Relaxed structures: Cmcm Hf3AlN(010) on Fm-3m KCl(100)

4 cells of Hf3AlN(010) on 6 of KCl(100), with [001] along [011]; the film is strained by +0.4% and −0.1% in the plane and +0.0% along its normal. The learned potential PET-MAD placed the film on the substrate, for up to three pairs of terminations. DFT then relaxed up to 6 Å on each side of the interface, with the rest of the substrate held and the rest of the film rigid, and the same atoms of each slab alone.

The strained slab of Cmcm Hf3AlN(010) alone (24 Al, 72 Hf and 24 N atoms), relaxed in r2SCAN+rVV10:
120
Lattice="8.8252 0 0 0 13.2377 0 0 0 30.72" pbc="T T F"
Al 6.62 3.247 6.797
Al 6.62 6.554 6.797
Al 6.62 9.866 6.797
Al 6.62 13.173 6.797
Hf 4.83 1.592 8.277
Hf 8.411 1.591 8.277
Hf 4.829 4.901 8.277
Hf 8.412 4.901 8.277
Hf 4.83 8.21 8.277
Hf 8.411 8.21 8.277
Hf 4.829 11.52 8.277
Hf 8.412 11.519 8.277
Hf 2.208 3.246 9.29
Hf 2.208 6.555 9.29
Hf 2.208 9.865 9.29
Hf 2.208 13.174 9.29
N 0.008 3.245 9.681
N 4.408 3.247 9.682
N 0.008 6.555 9.681
N 4.408 6.556 9.682
N 0.008 9.864 9.681
N 4.408 9.865 9.682
N 0.008 13.174 9.681
N 4.408 13.175 9.682
Hf 6.62 3.246 10.198
Hf 6.62 6.555 10.198
Hf 6.62 9.865 10.198
Hf 6.62 13.174 10.198
Hf 0.366 1.591 11.178
Hf 4.05 1.592 11.179
Hf 0.366 4.9 11.179
Hf 4.05 4.901 11.179
Hf 0.366 8.21 11.178
Hf 4.05 8.211 11.179
Hf 0.366 11.519 11.179
Hf 4.05 11.52 11.179
Al 6.621 1.591 12.504
Al 2.208 3.246 12.549
Al 6.621 4.901 12.504
Al 2.208 6.556 12.549
Al 6.621 8.21 12.504
Al 2.208 9.865 12.549
Al 6.621 11.52 12.504
Al 2.208 13.175 12.549
Hf 8.46 3.239 13.9
Hf 4.782 3.253 13.902
Hf 8.46 6.548 13.9
Hf 4.782 6.563 13.902
Hf 4.782 9.872 13.902
Hf 8.46 9.857 13.9
Hf 4.782 13.181 13.902
Hf 8.46 13.167 13.9
Hf 2.209 1.592 14.861
Hf 2.209 4.902 14.861
Hf 2.209 8.211 14.861
Hf 2.209 11.521 14.861
N 0.003 1.589 15.354
N 4.415 1.596 15.357
N 0.003 4.899 15.354
N 4.415 4.906 15.357
N 0.003 8.208 15.354
N 4.415 8.215 15.357
N 0.003 11.518 15.354
N 4.415 11.524 15.357
Hf 6.621 1.592 15.848
Hf 6.621 4.901 15.848
Hf 6.621 8.211 15.848
Hf 6.621 11.52 15.848
Hf 0.376 3.249 16.81
Hf 4.046 3.247 16.809
Hf 0.376 6.559 16.81
Hf 4.046 6.556 16.809
Hf 0.376 9.868 16.81
Hf 4.046 9.865 16.809
Hf 0.376 13.178 16.81
Hf 4.046 13.175 16.809
Al 2.211 1.594 18.221
Al 6.622 3.245 18.156
Al 2.211 4.903 18.221
Al 6.622 6.555 18.156
Al 2.211 8.213 18.221
Al 6.622 9.864 18.156
Al 2.211 11.522 18.221
Al 6.622 13.174 18.156
Hf 4.785 1.591 19.579
Hf 8.457 1.592 19.575
Hf 4.785 4.901 19.579
Hf 8.457 4.901 19.575
Hf 4.785 8.21 19.579
Hf 8.457 8.211 19.575
Hf 4.785 11.519 19.579
Hf 8.457 11.52 19.575
Hf 2.208 3.246 20.504
Hf 2.208 6.556 20.504
Hf 2.208 9.865 20.504
Hf 2.208 13.174 20.504
N 0.025 3.246 21.025
N 4.387 3.247 21.025
N 0.025 6.555 21.025
N 4.387 6.556 21.025
N 0.025 9.865 21.025
N 4.387 9.866 21.025
N 0.025 13.174 21.025
N 4.387 13.175 21.025
Hf 6.62 3.244 21.488
Hf 6.62 6.553 21.488
Hf 6.62 9.863 21.488
Hf 6.62 13.172 21.488
Hf 0.439 1.591 22.464
Hf 3.971 1.593 22.466
Hf 0.439 4.9 22.464
Hf 3.971 4.902 22.466
Hf 0.439 8.209 22.464
Hf 3.971 8.212 22.466
Hf 0.439 11.519 22.464
Hf 3.971 11.521 22.466
Al 2.209 3.248 24.017
Al 2.209 6.557 24.017
Al 2.209 9.867 24.017
Al 2.209 13.176 24.017
